Relaxed structures: Fm-3m Ir2P(111) on Fm-3m LaSb(100)

5 cells of Ir2P(111) on 3 of LaSb(100), with [1-21] along [001]; the film is strained by +0.3% and −3.5% in the plane and +2.6% along its normal. The learned potential PET-MAD placed the film on the substrate, for up to three pairs of terminations. DFT then relaxed up to 6 Å on each side of the interface, with the rest of the substrate held and the rest of the film rigid, and the same atoms of each slab alone.

The interface (40 Ir, 12 La, 20 P and 12 Sb atoms), relaxed in r2SCAN+rVV10:
84
Lattice="4.6235 4.6235 0 -9.2471 4.6235 0 0 0 38.4" pbc="T T F"
Sb -0.004 0.015 7.499
Sb -4.627 4.638 7.499
Sb -0.004 4.638 7.499
La -2.312 2.329 7.66
La 2.312 2.329 7.66
La -2.312 6.953 7.66
La 0.005 0.013 10.788
Sb -2.316 2.323 10.818
Sb 2.307 2.323 10.818
La -4.619 4.637 10.788
La 0.005 4.637 10.788
Sb -2.316 6.946 10.818
Sb -4.625 4.632 14.032
Sb -0.031 4.612 14.019
Sb -4.641 9.227 14.027
La -2.341 2.299 14.063
La -6.954 6.915 14.064
La -2.314 6.94 14.054
La -0.022 4.49 17.26
La 4.493 4.599 17.274
La -4.584 4.672 17.286
Sb -2.467 2.247 17.41
Sb -7.002 6.79 17.413
Sb -2.197 7.046 17.648
Ir -7.231 4.776 19.403
Ir 0.129 6.646 19.394
Ir -0.869 2.846 19.545
Ir 2.838 3.773 19.55
Ir -3.519 5.735 19.667
P -0.236 0.721 20.336
P 0.703 4.401 20.321
P -2.957 3.526 20.396
P -5.723 6.308 20.399
P -1.993 7.265 20.533
Ir -2.421 1.297 21.188
Ir 1.289 2.221 21.188
Ir -5.083 4.17 21.185
Ir -1.344 5.066 21.178
Ir -4.179 7.92 21.175
Ir -0.259 0.713 22.843
Ir -2.963 3.491 22.8
Ir 0.703 4.37 22.841
Ir -5.757 6.295 22.795
Ir -2.053 7.198 22.843
P -2.39 1.313 23.659
P 1.307 2.242 23.661
P -5.139 4.115 23.656
P -1.443 5.015 23.67
P -4.236 7.812 23.671
Ir -0.856 2.856 24.493
Ir 2.849 3.775 24.491
Ir -7.308 4.725 24.462
Ir -3.616 5.635 24.474
Ir 0.093 6.564 24.465
Ir -2.412 1.29 26.11
Ir 1.287 2.214 26.11
Ir -5.186 4.064 26.11
Ir -1.487 4.988 26.11
Ir -4.261 7.762 26.11
P -0.874 2.828 26.928
P 2.825 3.752 26.928
P -7.347 4.677 26.928
P -3.648 5.602 26.928
P 0.05 6.526 26.928
Ir -0.264 0.662 27.77
Ir -3.038 3.436 27.77
Ir 0.661 4.361 27.77
Ir -5.812 6.21 27.77
Ir -2.113 7.135 27.77
Ir -0.918 2.782 29.337
Ir 2.781 3.707 29.337
Ir -7.391 4.631 29.337
Ir -3.692 5.556 29.337
Ir 0.007 6.481 29.337
P -0.317 0.611 30.267
P -3.091 3.385 30.267
P 0.608 4.31 30.267
P -5.865 6.16 30.267
P -2.166 7.084 30.267
Ir 1.23 2.155 30.96
Ir -5.243 4.005 30.96
Ir -1.544 4.929 30.96
Ir 2.155 5.854 30.96
Ir -4.318 7.704 30.96

The strained slab of Fm-3m Ir2P(111) alone (40 Ir and 20 P atoms), relaxed in r2SCAN+rVV10:
60
Lattice="4.6235 4.6235 0 -9.2471 4.6235 0 0 0 25.6" pbc="T T F"
Ir -0.826 2.885 7.148
Ir 2.873 3.81 7.148
Ir -7.299 4.734 7.148
Ir -3.6 5.659 7.148
Ir 0.099 6.584 7.148
P -0.208 0.727 7.885
P -2.983 3.501 7.885
P 0.716 4.426 7.885
P -5.757 6.275 7.885
P -2.058 7.2 7.885
Ir -2.37 1.338 8.722
Ir 1.329 2.263 8.722
Ir -5.144 4.112 8.722
Ir -1.446 5.037 8.722
Ir -4.22 7.811 8.722
Ir -0.242 0.689 10.316
Ir -3.017 3.463 10.316
Ir 0.682 4.388 10.316
Ir -5.791 6.237 10.316
Ir -2.092 7.162 10.316
P -2.408 1.3 11.172
P 1.291 2.225 11.172
P -5.182 4.074 11.172
P -1.483 4.999 11.172
P -4.258 7.773 11.172
Ir -0.867 2.838 11.975
Ir 2.832 3.763 11.975
Ir -7.34 4.688 11.975
Ir -3.641 5.612 11.975
Ir 0.058 6.537 11.975
Ir -2.439 1.264 13.611
Ir 1.26 2.189 13.611
Ir -5.213 4.038 13.611
Ir -1.514 4.963 13.611
Ir -4.289 7.737 13.611
P -0.902 2.802 14.43
P 2.797 3.727 14.43
P -7.375 4.651 14.43
P -3.676 5.576 14.43
P 0.023 6.501 14.43
Ir -0.291 0.636 15.271
Ir -3.065 3.41 15.271
Ir 0.634 4.335 15.271
Ir -5.839 6.184 15.271
Ir -2.14 7.109 15.271
Ir -0.945 2.756 16.839
Ir 2.754 3.681 16.839
Ir -7.418 4.606 16.839
Ir -3.719 5.531 16.839
Ir -0.02 6.455 16.839
P -0.344 0.586 17.768
P -3.118 3.36 17.768
P 0.581 4.285 17.768
P -5.892 6.134 17.768
P -2.193 7.059 17.768
Ir 1.203 2.13 18.461
Ir -5.27 3.979 18.461
Ir -1.571 4.904 18.461
Ir 2.128 5.829 18.461
Ir -4.345 7.678 18.461
